Relaxed crystal structures

Pt2SnSb (P-6m2), relaxed in r2SCAN:
{"group": "P-6m2", "cell": {"a": 4.158, "c": 5.487}, "sites": [["Pt", "2g", 0, 0, 0.25], ["Sn", "1c", "1/3", "2/3", 0], ["Sb", "1f", "2/3", "1/3", 0.5]]}

BaLaPt2Sb2 (P-3m1), relaxed in r2SCAN:
{"group": "P-3m1", "cell": {"a": 4.565, "c": 9.245}, "sites": [["La", "1a", 0, 0, 0], ["Ba", "1b", 0, 0, 0.5], ["Pt", "2d", "1/3", "2/3", 0.2131], ["Sb", "2d", "1/3", "2/3", 0.7585]]}

SrPtSb (P-6m2), relaxed in r2SCAN:
{"group": "P-6m2", "cell": {"a": 4.525, "c": 4.569}, "sites": [["Sr", "1a", 0, 0, 0], ["Pt", "1d", "1/3", "2/3", 0.5], ["Sb", "1f", "2/3", "1/3", 0.5]]}

SrLaPt2Sb2 (P-3m1), relaxed in r2SCAN:
{"group": "P-3m1", "cell": {"a": 4.535, "c": 8.923}, "sites": [["La", "1a", 0, 0, 0], ["Sr", "1b", 0, 0, 0.5], ["Pt", "2d", "1/3", "2/3", 0.2251], ["Sb", "2d", "1/3", "2/3", 0.7478]]}

KThPt2Sb2 (P-3m1), relaxed in r2SCAN:
{"group": "P-3m1", "cell": {"a": 4.445, "c": 9.794}, "sites": [["Th", "1a", 0, 0, 0], ["K", "1b", 0, 0, 0.5], ["Pt", "2d", "1/3", "2/3", 0.1777], ["Sb", "2d", "1/3", "2/3", 0.7572]]}

SrAcPt2Sb2 (P-3m1), relaxed in r2SCAN:
{"group": "P-3m1", "cell": {"a": 4.565, "c": 9.095}, "sites": [["Ac", "1a", 0, 0, 0], ["Sr", "1b", 0, 0, 0.5], ["Pt", "2d", "1/3", "2/3", 0.2323], ["Sb", "2d", "1/3", "2/3", 0.7408]]}

SrLaPt2Sb2 (P-6m2), relaxed in PBEsol:
{"group": "P-6m2", "cell": {"a": 4.528, "c": 8.624}, "sites": [["La", "1a", 0, 0, 0], ["Sr", "1b", 0, 0, 0.5], ["Pt", "2h", "1/3", "2/3", 0.2345], ["Sb", "2i", "2/3", "1/3", 0.2446]]}

SrYPt2Sb2 (P-3m1), relaxed in PBEsol:
{"group": "P-3m1", "cell": {"a": 4.493, "c": 8.281}, "sites": [["Y", "1a", 0, 0, 0], ["Sr", "1b", 0, 0, 0.5], ["Pt", "2d", "1/3", "2/3", 0.1969], ["Sb", "2d", "1/3", "2/3", 0.7543]]}

CaLaPt2Sb2 (P-3m1), relaxed in r2SCAN:
{"group": "P-3m1", "cell": {"a": 4.526, "c": 8.466}, "sites": [["La", "1a", 0, 0, 0], ["Ca", "1b", 0, 0, 0.5], ["Pt", "2d", "1/3", "2/3", 0.2532], ["Sb", "2d", "1/3", "2/3", 0.7451]]}

BaAcPt2Sb2 (P-3m1), relaxed in PBEsol:
{"group": "P-3m1", "cell": {"a": 4.559, "c": 9.247}, "sites": [["Ac", "1a", 0, 0, 0], ["Ba", "1b", 0, 0, 0.5], ["Pt", "2d", "1/3", "2/3", 0.2207], ["Sb", "2d", "1/3", "2/3", 0.7508]]}

SrLaPt2Sb2 (P-3m1), no spin, relaxed in r2SCAN:
{"group": "P-3m1", "cell": {"a": 4.536, "c": 8.922}, "sites": [["Sr", "1a", 0, 0, 0], ["La", "1b", 0, 0, 0.5], ["Pt", "2d", "1/3", "2/3", 0.2749], ["Sb", "2d", "1/3", "2/3", 0.7522]]}

SrLaPt2Sb2 (Imm2), relaxed in r2SCAN:
{"group": "Imm2", "cell": {"a": 4.462, "b": 4.398, "c": 16.069}, "sites": [["La", "2a", 0, 0, 0], ["Sr", "2b", 0, 0.5, 0.2506], ["Pt", "2a", 0, 0, 0.5773], ["Sb", "2a", 0, 0, 0.4149], ["Pt", "2b", 0, 0.5, 0.8316], ["Sb", "2b", 0, 0.5, 0.6666]]}

SrLaPt2Sb2 (P63/mmc), relaxed in r2SCAN:
{"group": "P6_3/mmc", "cell": {"a": 4.545, "c": 17.744}, "sites": [["La", "2a", 0, 0, 0], ["Sr", "2b", 0, 0, 0.25], ["Pt", "4f", "1/3", "2/3", 0.1182], ["Sb", "4f", "1/3", "2/3", 0.6217]]}
